Relaxed structures: In0.1875Ga0.8125P/ZnS0.5Se0.5 on In0.125Ga0.875P(110)

Each layer is strained to the substrate's lattice, and an alloy is one quasirandom cell.

Bulk ZnS0.5Se0.5, strained in its (110) plane (8 S, 8 Se and 16 Zn atoms), relaxed in r2SCAN+rVV10:
32
Lattice="7.7655 0 0 0 10.982 0 0 0 7.8075" pbc="T T T"
Zn 3.815 0.011 0.906
Zn 0.002 5.417 0.91
Zn 0.06 0.08 0.972
S 1.921 4.08 0.956
S 5.845 4.081 0.952
Zn 3.882 5.352 0.971
S 1.917 9.65 0.951
Se 5.841 9.645 0.955
S 0.024 1.406 2.906
Se 3.865 1.404 2.909
Zn 5.892 2.748 2.856
Zn 1.88 2.815 2.925
Se 0.022 6.82 2.91
Se 3.86 6.824 2.906
Zn 5.825 8.238 2.928
Zn 1.939 8.312 2.853
Zn 0.003 0.144 4.88
S 1.92 4.075 4.901
Se 5.845 4.077 4.898
Zn 3.817 5.417 4.883
Se 1.921 9.638 4.899
Se 5.844 9.642 4.904
Zn 3.88 0.079 4.953
Zn 0.067 5.485 4.951
Zn 1.937 2.748 6.837
Zn 5.892 8.167 6.837
S 0.02 1.407 6.85
S 3.861 1.414 6.855
Zn 5.827 2.68 6.897
S 0.023 6.824 6.856
Se 3.862 6.829 6.852
Zn 1.874 8.241 6.901

A superlattice of the two layers (26 Ga, 6 In, 32 P, 16 S, 16 Se and 32 Zn atoms), relaxed in r2SCAN:
128
Lattice="7.7655 0 0 0 10.982 0 0 0 31.2804" pbc="T T T"
In 0.001 0.024 1.05
P 1.934 3.939 0.989
P 5.831 3.939 1.011
P 2.021 9.556 1.019
P 5.74 9.559 1.017
In 0.001 5.48 1.068
In 3.881 5.452 1.103
Ga 3.877 10.957 1.087
P 3.882 1.404 2.992
Ga 1.956 2.786 3.023
Ga 5.806 2.789 3.039
Ga 1.953 8.336 3.03
Ga 5.809 8.341 3.029
P 7.764 1.491 3.08
P 3.883 6.988 3.079
P 7.763 7.009 3.055
Ga 0 0.061 4.93
Ga 3.881 0.06 4.93
P 1.955 4.198 4.932
P 5.808 4.199 4.944
Ga -0.001 5.559 4.923
Ga 3.881 5.56 4.934
P 1.941 9.707 4.946
P 5.823 9.709 4.944
P 0 1.481 6.782
Ga 1.959 2.778 6.836
Ga 5.806 2.777 6.844
P 0 6.996 6.792
P 3.881 6.971 6.795
Ga 1.956 8.317 6.85
Ga 5.808 8.315 6.844
P 3.882 1.399 6.866
Ga 3.882 0.044 8.83
P 1.94 3.986 8.848
In 0 5.549 8.847
P 2.031 9.58 8.849
P 5.734 9.581 8.839
In 0 0.065 8.858
P 5.826 3.987 8.853
In 3.882 5.546 8.864
P 3.884 1.378 10.801
Ga 1.96 2.757 10.848
Ga 5.807 8.333 10.843
P 0 1.463 10.944
Ga 5.806 2.761 10.852
P 0 7.013 10.888
P 3.885 6.98 10.924
Ga 1.96 8.329 10.855
P 1.949 4.204 12.73
P 5.818 4.203 12.739
Ga 0.005 5.563 12.743
Ga 0.002 0.067 12.823
Ga 3.883 0.066 12.759
Ga 3.88 5.563 12.786
P 1.943 9.7 12.781
P 5.825 9.698 12.767
Ga 1.938 2.766 14.601
Ga 5.831 2.754 14.605
Ga 1.939 8.229 14.62
Ga 5.829 8.197 14.582
P 0.01 1.443 14.722
P 3.877 1.446 14.659
P 0.008 6.886 14.682
P 3.878 6.897 14.707
Zn 3.818 0.027 16.494
Zn 0.003 5.444 16.499
Zn 3.881 5.429 16.503
Zn 0.069 0.077 16.594
S 1.935 4.07 16.583
S 5.832 4.073 16.562
S 1.932 9.594 16.569
Se 5.837 9.605 16.602
Zn 5.885 2.699 18.465
Se 3.858 6.763 18.545
Zn 1.942 8.249 18.48
S 0.023 1.361 18.558
Se 3.864 1.35 18.551
Zn 1.885 2.765 18.553
Se 0.026 6.763 18.562
Zn 5.824 8.166 18.566
Zn 0.003 0.093 20.518
S 1.918 4.023 20.531
Se 5.848 4.025 20.513
Zn 3.817 5.358 20.515
Se 1.92 9.59 20.516
Se 5.845 9.592 20.528
Zn 3.88 0.025 20.594
Zn 0.067 5.438 20.597
S 0.019 1.356 22.48
S 3.863 1.359 22.497
Zn 5.827 2.633 22.515
Zn 1.938 2.695 22.464
S 0.024 6.777 22.495
Se 3.864 6.779 22.474
Zn 5.892 8.122 22.464
Zn 1.879 8.193 22.516
Zn 0.059 0.021 24.398
S 1.923 4.027 24.39
S 5.844 4.029 24.381
Zn 3.882 5.298 24.395
Zn 0.003 5.366 24.353
S 1.92 9.595 24.381
Se 5.841 9.587 24.402
Zn 3.819 10.943 24.364
S 0.022 1.369 26.307
Zn 5.885 2.704 26.292
Se 3.859 6.763 26.329
Zn 1.938 8.248 26.278
Se 3.864 1.355 26.371
Zn 1.883 2.769 26.364
Se 0.023 6.756 26.356
Zn 5.825 8.173 26.377
Zn 0.002 0.079 28.243
Se 5.838 4.009 28.35
Zn 3.816 5.34 28.292
Se 1.918 9.588 28.308
Se 5.847 9.595 28.339
Zn 3.88 0.008 28.408
S 1.92 4.007 28.355
Zn 0.06 5.42 28.399
S 0.01 1.371 30.18
S 0.007 6.875 30.236
Se 3.875 6.852 30.185
Zn 1.955 2.691 30.318
S 3.871 1.279 30.368
Zn 5.807 2.638 30.381
Zn 1.893 8.27 30.371
Zn 5.873 8.258 30.38
